Relaxed surfaces of ScMo2N4 (Pnnm)

Miller indices refer to the conventional cell with roughly a = 10.7 Å, b = 5.0 Å, c = 2.9 Å. A slab's termination, or an adsorbate's site, needn't be the most stable one. Unless it was free, the lattice is the bulk crystal's, which may come from another functional.

A (100) slab (8 Mo, 16 N and 4 Sc atoms), relaxed in r2SCAN:
28
Lattice="5.8047 0 0 2.8148 5.0765 0 0 0 25.6281" pbc="T T F"
Sc 5.7 5.067 7.765
N 1.434 0.807 8.841
N 5.711 3.401 8.841
N 4.261 0.8 8.915
N 2.777 3.345 9.046
Mo 5.74 1.671 10.031
Mo 4.213 4.191 10.119
Mo 2.809 1.687 10.194
Mo 7.147 4.177 10.194
N 1.333 0.81 11.277
N 5.665 3.312 11.277
N 4.332 0.842 11.396
N 2.813 3.366 11.488
Sc 5.801 0.006 12.814
Sc 4.313 2.532 12.814
N 4.312 4.249 14.14
N 5.782 1.696 14.232
N 2.976 1.728 14.351
N 7.265 4.303 14.351
Mo 1.501 0.852 15.434
Mo 5.782 3.438 15.434
Mo 2.911 3.424 15.509
Mo 4.374 0.867 15.597
N 4.347 4.27 16.582
N 5.853 1.738 16.713
N 2.876 1.732 16.787
N 7.219 4.213 16.787
Sc 1.424 2.548 17.863

A (100) slab (4 Mo, 8 N and 2 Sc atoms), relaxed in r2SCAN with the first 7 atoms held:
14
Lattice="2.9458 0 0 0 5.0017 0 0 0 24.2592" pbc="T T F"
Mo 1.473 0.757 10.059
Mo 0 3.258 10.205
N 0 1.546 11.267
N 1.473 4.141 11.445
Sc 0 0 12.814
N 1.473 0.86 14.183
N 0 3.456 14.361
Sc 1.473 2.547 7.674
N 0 1.621 8.763
N 1.473 4.072 8.921
Mo 0 1.789 15.48
Mo 1.473 4.278 15.673
N 1.473 1.069 16.57
N 0 3.482 16.691

A (110) slab (24 Mo, 48 N and 12 Sc atoms), relaxed in r2SCAN:
84
Lattice="5.8915 0 0 0 11.8368 0 0 0 28.0756" pbc="T T F"
N 1.479 5.939 6.425
N 4.425 5.04 7.172
Mo 0.09 5.954 7.645
Mo 2.868 5.954 7.645
N 1.479 10.85 8.263
N 4.425 10.851 8.258
N 3 7.623 8.591
N 5.849 7.623 8.591
Mo 1.479 0.503 9.243
Mo 4.425 0.496 9.245
N 0.01 2.089 9.273
N 2.948 2.089 9.273
Sc 0.007 9.696 9.397
Sc 2.951 9.696 9.397
Sc 4.425 3.671 9.556
N 0.026 5.308 9.618
N 2.932 5.308 9.618
Sc 1.479 3.686 9.686
Mo 4.425 6.825 9.943
Mo 1.479 6.855 9.904
N 0.006 11.681 10.448
N 2.952 11.681 10.448
N 1.479 8.791 10.734
N 4.425 8.783 10.74
Mo 0.003 1.66 11.432
Mo 2.955 1.66 11.432
N 1.479 3.102 11.62
N 4.425 3.111 11.573
N 1.479 6.601 11.9
N 4.425 6.602 11.9
Mo 0.011 8.057 12.083
Mo 2.947 8.057 12.083
N 1.479 0.907 12.726
N 4.425 0.915 12.722
N 0.002 9.768 13.172
N 2.956 9.768 13.172
Mo 1.479 2.817 13.637
Mo 4.425 2.826 13.618
N 0.004 4.306 13.885
N 2.954 4.306 13.885
Sc 1.479 5.9 14.011
Sc 4.425 5.9 14.011
Sc 0.007 11.818 14.011
Sc 2.951 11.818 14.011
N 0.004 7.494 14.137
N 2.954 7.494 14.137
Mo 1.479 8.982 14.385
Mo 4.425 8.974 14.404
N 0.002 2.031 14.849
N 2.956 2.031 14.849
N 1.479 10.892 15.296
N 4.425 10.885 15.3
Mo 0.011 3.742 15.938
Mo 2.947 3.742 15.938
N 1.479 5.198 16.121
N 4.425 5.197 16.122
N 1.479 8.697 16.401
N 4.425 8.688 16.449
Mo 0.003 10.139 16.589
Mo 2.955 10.139 16.589
N 1.479 3.008 17.288
N 4.425 3.016 17.281
N 0.006 0.118 17.573
N 2.952 0.118 17.573
Mo 1.479 4.945 18.118
Mo 4.425 4.975 18.078
Sc 1.479 8.113 18.336
N 0.026 6.491 18.404
N 2.932 6.491 18.404
Sc 4.425 8.128 18.466
Sc 0.007 2.103 18.625
Sc 2.951 2.103 18.625
N 0.01 9.71 18.749
N 2.948 9.71 18.749
Mo 1.479 11.297 18.779
Mo 4.425 11.303 18.777
N 3 4.176 19.431
N 5.849 4.176 19.431
N 1.479 0.949 19.759
N 4.425 0.948 19.764
Mo 0.09 5.845 20.377
Mo 2.868 5.845 20.377
N 4.425 6.76 20.849
N 1.479 5.86 21.597

A (501) slab (24 Mo, 48 N and 12 Sc atoms), relaxed in r2SCAN:
84
Lattice="5.0017 0 0 0 18.2217 0 0 0 24.5396" pbc="T T F"
N 3.398 8.409 7.399
N 4.104 17.52 7.399
N 4.19 2.742 7.774
N 3.313 11.852 7.774
Mo 3.384 1.093 7.887
Mo 4.119 10.204 7.887
Sc 4.908 4.856 8.031
Sc 2.595 13.966 8.031
N 1.596 1.245 8.232
N 0.875 6.761 8.17
N 0.905 10.356 8.232
N 1.626 15.872 8.17
Mo 1.719 8.563 8.398
Mo 0.782 17.674 8.398
N 3.453 5.66 9.108
N 4.05 14.771 9.108
Mo 4.252 7.575 9.271
Mo 3.251 16.685 9.271
N 4.189 0.473 9.54
N 3.313 9.583 9.54
Sc 0.196 2.416 9.698
Sc 2.305 11.527 9.698
N 0.913 4.393 9.837
N 1.588 13.504 9.837
Mo 1.761 6.287 10.041
Mo 0.74 15.398 10.041
N 0.945 8.194 10.208
N 1.556 17.305 10.208
N 3.546 3.265 10.894
N 3.957 12.376 10.894
Mo 4.294 5.184 11.008
Mo 3.209 14.295 11.008
N 3.395 7.105 11.128
N 4.107 16.216 11.128
Sc 0.013 0.014 11.469
Sc 2.488 9.125 11.469
N 0.952 1.984 11.658
N 1.548 11.095 11.658
Mo 1.82 3.908 11.779
Mo 0.681 13.019 11.779
N 0.994 5.808 11.893
N 1.507 14.918 11.893
N 3.495 0.922 12.646
N 4.008 10.033 12.646
Mo 4.321 2.821 12.761
Mo 3.182 11.932 12.761
N 3.453 4.746 12.882
N 4.049 13.857 12.882
Sc 2.514 6.715 13.071
Sc 4.989 15.826 13.071
N 1.606 8.735 13.412
N 0.895 17.846 13.412
Mo 1.793 1.546 13.532
Mo 0.708 10.657 13.532
N 1.045 3.465 13.646
N 1.456 12.576 13.646
N 4.057 7.646 14.332
N 3.446 16.757 14.332
Mo 4.261 0.443 14.498
Mo 3.241 9.553 14.498
N 3.414 2.337 14.702
N 4.089 11.448 14.702
Sc 2.697 4.314 14.842
Sc 4.806 13.425 14.842
N 1.688 6.257 14.999
N 0.813 15.368 14.999
Mo 0.75 8.266 15.269
Mo 1.751 17.377 15.269
N 0.952 1.069 15.431
N 1.549 10.18 15.431
Mo 3.283 7.277 16.141
Mo 4.22 16.388 16.141
N 4.097 5.485 16.308
N 3.405 14.595 16.308
N 4.126 9.079 16.37
N 3.376 18.19 16.37
Sc 2.407 1.874 16.508
Sc 0.094 10.985 16.508
Mo 0.883 5.637 16.652
Mo 1.618 14.747 16.652
N 1.689 3.988 16.766
N 0.812 13.099 16.766
N 1.604 7.432 17.141
N 0.897 16.543 17.141

A (210) slab (24 Mo, 48 N and 12 Sc atoms), relaxed in r2SCAN:
84
Lattice="5.8915 0 0 0 14.6683 0 0 0 26.0256" pbc="T T F"
N 0 10.219 7.4
N 0 5.868 7.552
Sc 0 7.961 7.844
N 1.493 13.162 7.785
N 4.399 13.162 7.785
Mo 0 11.763 8.225
Mo 2.946 12.046 8.215
N 2.946 3.991 8.721
Mo 1.398 5.34 8.897
Mo 4.494 5.34 8.897
N 1.459 7.433 9.149
N 4.433 7.433 9.149
N 0 3.856 9.199
Sc 1.473 2.369 9.471
Sc 4.419 2.369 9.471
N 0 0.712 9.551
N 2.946 0.681 9.57
N 1.477 11.643 9.697
N 4.414 11.643 9.697
Mo 1.468 13.826 9.807
Mo 4.423 13.826 9.807
Mo 2.946 7.128 10.543
Mo 0 7.138 10.642
N 1.457 5.655 10.822
N 4.435 5.655 10.822
N 0 9.102 11.133
N 2.946 9.1 11.101
N 0 13.484 11.209
N 2.946 13.484 11.204
Sc 0 11.287 11.303
Sc 2.946 11.258 11.298
N 1.48 2.216 11.499
N 4.412 2.216 11.499
Mo 0 0.766 11.712
Mo 2.946 0.763 11.726
Mo 1.479 8.717 12.518
Mo 4.412 8.717 12.518
N 0 7.218 12.745
N 2.946 7.206 12.674
N 1.473 10.838 12.825
N 4.418 10.838 12.825
Sc 1.473 5.629 13.013
Sc 4.419 5.629 13.013
N 1.472 0.419 13.201
N 4.419 0.419 13.201
N 2.946 4.039 13.281
N 0 4.051 13.352
Mo 1.467 2.541 13.507
Mo 4.425 2.541 13.507
Mo 0 10.495 14.3
Mo 2.946 10.492 14.313
N 1.466 9.042 14.526
N 4.425 9.042 14.526
Sc 0 -0.001 14.728
Sc 2.946 14.639 14.722
N 0 12.442 14.821
N 2.946 12.441 14.816
N 0 2.157 14.924
N 2.946 2.156 14.892
N 1.489 5.602 15.204
N 4.402 5.602 15.204
Mo 2.946 4.119 15.383
Mo 0 4.13 15.483
Mo 1.477 12.1 16.218
Mo 4.414 12.1 16.218
N 1.468 14.283 16.329
N 4.423 14.283 16.329
N 2.946 10.545 16.474
N 0 10.576 16.455
Sc 1.473 8.888 16.554
Sc 4.419 8.888 16.554
N 2.946 7.401 16.826
N 1.487 3.824 16.877
N 4.404 3.824 16.877
Mo 1.548 5.917 17.128
Mo 4.344 5.917 17.128
N 0 7.266 17.305
Mo 0 13.88 17.811
Mo 2.946 14.163 17.801
Sc 2.946 3.296 18.181
N 1.453 12.763 18.24
N 4.438 12.763 18.24
N 2.946 5.389 18.473
N 2.946 1.039 18.625
